Relaxed structures from a DFT study of the reaction O-H* + MoO2Cl2 → O-MoO2Cl* + HCl (first ligand exchange) on hydroxylated monoclinic ZrO2(001), with 7.5 bridging OH per nm²

They can include metastable forms and reference structures, such as a clean host or a free molecule. Learned potentials proposed many of the starting structures, and made any amorphous part.

A slab (ClH15MoO74Zr32), relaxed in r2SCAN+rVV10 with the first 36 atoms held:
123
Lattice="10.2553 0 0 0 10.4642 0 0 0 27.5" pbc="T T F"
H 3.344 1.965 6.001
H 8.471 1.965 6.001
H 3.344 7.197 6
H 8.47 7.197 6.002
O 3.894 1.322 6.456
O 9.021 1.323 6.457
O 3.893 6.554 6.456
O 9.021 6.554 6.457
H 0.603 0.282 6.557
H 5.73 0.278 6.562
H 0.602 5.511 6.561
H 5.73 5.51 6.561
O 4.349 3.903 6.783
O 9.478 3.904 6.783
O 4.349 9.136 6.783
O 9.477 9.136 6.783
O 1.222 0.825 7.076
O 6.349 0.824 7.077
O 1.222 6.057 7.077
O 6.349 6.056 7.077
Zr 3.026 5.014 7.702
Zr 8.153 5.014 7.702
Zr 3.026 10.246 7.702
Zr 8.154 10.246 7.702
Zr 5.121 2.435 7.93
Zr 10.249 2.435 7.93
Zr 5.122 7.667 7.93
Zr 10.249 7.667 7.93
O 1.74 3.493 8.247
O 6.868 3.492 8.246
O 1.74 8.725 8.247
O 6.868 8.724 8.246
O 3.649 1.244 9.036
O 8.777 1.244 9.037
O 3.649 6.476 9.036
O 8.777 6.476 9.037
O 4.072 3.924 9.339
O 9.193 3.924 9.345
O 4.069 9.157 9.335
O 9.197 9.155 9.337
O 0.863 1.638 9.839
O 5.988 1.64 9.839
O 0.86 6.869 9.841
O 5.992 6.869 9.844
Zr 2.499 2.799 10.239
Zr 7.618 2.805 10.245
Zr 2.495 8.031 10.234
Zr 7.625 8.034 10.242
Zr 4.756 0.226 10.671
Zr 9.888 0.225 10.671
Zr 4.769 5.452 10.678
Zr 9.885 5.456 10.677
O 1.312 4.28 10.988
O 6.443 4.279 11.013
O 1.311 9.515 10.985
O 6.44 9.519 10.985
O 3.189 1.337 11.628
O 8.313 1.34 11.629
O 3.193 6.569 11.625
O 8.311 6.569 11.646
O 3.665 3.877 11.925
O 8.785 3.885 11.944
O 3.653 9.113 11.913
O 8.784 9.112 11.92
O 5.543 0.945 12.547
O 0.408 6.161 12.55
O 0.4 0.933 12.555
O 5.537 6.163 12.568
Zr 2.089 4.978 12.872
Zr 7.232 5 12.914
Zr 2.082 10.221 12.872
Zr 7.232 10.247 12.855
Zr 4.358 2.42 13.318
Zr 9.477 2.427 13.322
Zr 4.322 7.643 13.289
Zr 9.471 7.635 13.317
O 0.886 3.54 13.674
O 6.021 3.559 13.709
O 0.86 8.792 13.674
O 5.982 8.812 13.66
O 2.774 1.285 14.218
O 7.897 1.303 14.231
O 2.757 6.513 14.21
O 7.876 6.534 14.278
O 3.22 3.968 14.505
O 3.205 9.198 14.498
O 8.326 9.23 14.502
O 8.374 3.995 14.563
O 5.095 1.743 15.31
O 10.215 1.724 15.306
O 5.066 7.003 15.284
O 10.209 6.966 15.261
Zr 6.77 8.088 15.528
Zr 1.73 2.769 15.604
Zr 6.858 2.777 15.619
Zr 1.726 7.998 15.598
Zr 3.785 0.224 15.86
Zr 8.943 0.217 15.863
Zr 3.795 5.448 15.859
Zr 8.965 5.478 15.966
O 0.5 4.361 16.361
O 5.606 4.402 16.419
O 0.494 9.611 16.382
O 5.624 9.687 16.428
O 7.598 1.287 16.798
O 2.51 1.36 16.797
O 2.514 6.587 16.778
O 7.472 6.645 16.832
H 6.255 10.296 16.863
H 6.187 4.862 17.047
O 2.915 3.923 17.092
O 8.006 3.918 17.122
H 1.004 4.824 17.052
O 8.075 9.029 17.081
O 2.921 9.149 17.08
H 1.034 9.998 17.091
H 3.435 3.276 17.576
H 3.394 8.518 17.628
H 8.46 3.365 17.761
O 9.654 6.303 17.961
Mo 8.565 7.656 18.294
Cl 9.982 9.066 19.448
O 7.438 7.282 19.482

A slab (ClH15MoO74Zr32), relaxed in r2SCAN+rVV10 with the first 36 atoms held:
123
Lattice="10.2553 0 0 0 10.4642 0 0 0 27.5" pbc="T T F"
H 3.344 1.965 6.001
H 8.471 1.965 6.001
H 3.344 7.197 6
H 8.47 7.197 6.002
O 3.894 1.322 6.456
O 9.021 1.323 6.457
O 3.894 6.554 6.456
O 9.021 6.554 6.456
H 0.603 0.282 6.557
H 5.73 0.278 6.562
H 0.602 5.511 6.561
H 5.73 5.51 6.561
O 4.349 3.903 6.783
O 9.478 3.904 6.783
O 4.349 9.136 6.783
O 9.477 9.136 6.783
O 1.222 0.825 7.076
O 6.349 0.824 7.078
O 1.222 6.057 7.077
O 6.349 6.056 7.077
Zr 3.026 5.014 7.702
Zr 8.153 5.014 7.702
Zr 3.026 10.246 7.702
Zr 8.154 10.246 7.702
Zr 5.121 2.435 7.93
Zr 10.249 2.435 7.93
Zr 5.122 7.667 7.93
Zr 10.249 7.667 7.93
O 1.74 3.493 8.247
O 6.868 3.492 8.246
O 1.74 8.725 8.247
O 6.868 8.724 8.246
O 3.649 1.244 9.036
O 8.777 1.244 9.037
O 3.649 6.476 9.036
O 8.777 6.476 9.036
O 4.07 3.925 9.346
O 9.197 3.926 9.339
O 4.071 9.156 9.333
O 9.196 9.154 9.334
O 0.86 1.644 9.844
O 5.989 1.642 9.842
O 0.858 6.875 9.847
O 5.985 6.871 9.852
Zr 2.495 2.803 10.242
Zr 7.621 2.806 10.242
Zr 2.499 8.03 10.236
Zr 7.624 8.033 10.238
Zr 4.761 0.223 10.667
Zr 9.884 0.222 10.671
Zr 4.764 5.452 10.69
Zr 9.889 5.455 10.673
O 1.326 4.302 10.984
O 6.444 4.285 11.002
O 1.312 9.512 10.985
O 6.439 9.515 10.988
O 3.19 1.338 11.619
O 8.311 1.34 11.63
O 3.184 6.571 11.646
O 8.318 6.57 11.63
O 3.66 3.883 11.944
O 8.795 3.881 11.922
O 3.659 9.112 11.907
O 8.781 9.112 11.914
O 0.395 0.912 12.547
O 5.53 0.925 12.558
O 5.526 6.15 12.587
O 0.403 6.15 12.575
Zr 2.08 4.98 12.888
Zr 7.241 4.995 12.902
Zr 2.101 10.246 12.854
Zr 7.214 10.22 12.876
Zr 4.371 2.422 13.317
Zr 9.464 2.412 13.301
Zr 9.453 7.647 13.304
Zr 4.333 7.655 13.303
O 0.94 3.463 13.614
O 6.029 3.554 13.69
O 0.869 8.807 13.693
O 5.986 8.775 13.675
O 2.793 1.288 14.208
O 7.891 1.294 14.223
O 7.908 6.533 14.228
O 2.74 6.523 14.269
O 8.377 3.986 14.519
O 3.204 9.218 14.477
O 8.323 9.214 14.487
O 3.246 3.973 14.56
O 10.223 1.683 15.273
O 5.103 1.764 15.308
O 5.016 6.995 15.325
O 10.187 7.048 15.291
Zr 1.67 8.056 15.54
Zr 1.66 2.756 15.597
Zr 6.889 2.777 15.616
Zr 6.831 7.995 15.615
Zr 3.843 0.224 15.831
Zr 3.841 5.432 15.835
Zr 8.922 0.186 15.866
Zr 8.975 5.468 15.954
O 0.582 4.398 16.177
O 5.615 4.437 16.39
O 0.523 9.671 16.442
O 5.672 9.689 16.403
O 7.412 6.471 16.734
O 2.545 1.336 16.787
O 7.578 1.271 16.783
H 6.256 5.093 16.767
H 1.155 10.295 16.847
H 6.298 10.297 16.848
O 2.309 6.419 16.866
O 3.014 8.997 16.941
O 8.131 9.037 17.045
O 8.094 3.857 17.066
O 2.901 3.99 17.226
H 8.617 8.421 17.602
H 8.586 3.324 17.703
H 3.324 3.331 17.788
O 9.977 6.102 17.944
H 3.02 8.805 17.881
Mo 1.234 5.232 18.018
Cl 0.489 3.108 18.832
O 1.984 5.617 19.481

A slab (ClH15MoO74Zr32), relaxed in r2SCAN+rVV10 with the first 36 atoms held:
123
Lattice="10.2553 0 0 0 10.4642 0 0 0 27.5" pbc="T T F"
H 3.344 1.965 6.001
H 8.471 1.965 6.001
H 3.344 7.197 6
H 8.47 7.197 6.002
O 3.894 1.322 6.456
O 9.021 1.323 6.457
O 3.893 6.554 6.456
O 9.021 6.554 6.457
H 0.603 0.282 6.557
H 5.73 0.278 6.562
H 0.602 5.511 6.561
H 5.73 5.51 6.561
O 4.349 3.903 6.783
O 9.478 3.904 6.783
O 4.349 9.136 6.783
O 9.477 9.136 6.783
O 1.222 0.825 7.076
O 6.349 0.824 7.077
O 1.222 6.057 7.077
O 6.349 6.056 7.077
Zr 3.026 5.014 7.702
Zr 8.153 5.014 7.702
Zr 3.026 10.246 7.702
Zr 8.154 10.246 7.702
Zr 5.121 2.435 7.93
Zr 10.249 2.435 7.93
Zr 5.122 7.667 7.93
Zr 10.249 7.667 7.93
O 1.74 3.493 8.247
O 6.868 3.492 8.246
O 1.74 8.725 8.247
O 6.868 8.724 8.246
O 3.649 1.244 9.036
O 8.777 1.244 9.037
O 3.649 6.476 9.036
O 8.777 6.476 9.037
O 4.07 3.925 9.346
O 9.197 3.926 9.339
O 4.07 9.156 9.333
O 9.196 9.154 9.334
O 0.86 1.644 9.844
O 5.989 1.642 9.842
O 0.859 6.875 9.846
O 5.985 6.872 9.852
Zr 2.495 2.803 10.242
Zr 7.622 2.806 10.242
Zr 2.499 8.03 10.236
Zr 7.624 8.033 10.238
Zr 4.761 0.223 10.667
Zr 9.884 0.222 10.671
Zr 4.763 5.453 10.69
Zr 9.889 5.455 10.673
O 1.327 4.303 10.984
O 6.444 4.286 11.002
O 1.312 9.511 10.985
O 6.44 9.516 10.988
O 3.19 1.338 11.62
O 8.311 1.34 11.629
O 3.184 6.572 11.645
O 8.318 6.57 11.63
O 3.66 3.883 11.944
O 8.796 3.881 11.922
O 3.659 9.112 11.908
O 8.782 9.112 11.914
O 0.394 0.912 12.547
O 5.53 0.925 12.558
O 5.525 6.149 12.587
O 0.403 6.151 12.574
Zr 2.081 4.98 12.887
Zr 7.241 4.996 12.901
Zr 2.101 10.246 12.855
Zr 7.214 10.22 12.876
Zr 4.37 2.422 13.317
Zr 9.465 2.412 13.3
Zr 9.453 7.647 13.304
Zr 4.333 7.656 13.303
O 0.941 3.463 13.613
O 6.029 3.553 13.689
O 0.869 8.806 13.693
O 5.988 8.774 13.673
O 2.793 1.288 14.208
O 7.891 1.295 14.223
O 7.908 6.533 14.228
O 2.741 6.523 14.269
O 8.378 3.988 14.517
O 3.203 9.218 14.477
O 8.323 9.215 14.487
O 3.247 3.973 14.56
O 10.223 1.684 15.274
O 5.104 1.764 15.307
O 5.016 6.996 15.327
O 10.188 7.047 15.291
Zr 1.67 8.056 15.539
Zr 1.661 2.757 15.597
Zr 6.889 2.778 15.614
Zr 6.832 7.995 15.616
Zr 3.843 0.225 15.832
Zr 3.842 5.432 15.835
Zr 8.922 0.186 15.866
Zr 8.976 5.467 15.953
O 0.584 4.4 16.176
O 5.617 4.439 16.388
O 0.523 9.671 16.44
O 5.673 9.691 16.4
O 7.412 6.47 16.734
O 2.548 1.34 16.788
O 7.575 1.27 16.782
H 6.257 5.098 16.762
H 1.154 10.294 16.849
H 6.299 10.305 16.838
O 2.31 6.42 16.865
O 3.016 9 16.943
O 8.132 9.037 17.045
O 8.097 3.854 17.062
O 2.903 3.994 17.227
H 8.621 8.42 17.598
H 8.588 3.32 17.698
H 3.322 3.331 17.788
O 9.977 6.103 17.943
H 3.032 8.802 17.881
Mo 1.235 5.235 18.019
Cl 0.495 3.111 18.834
O 1.984 5.625 19.481
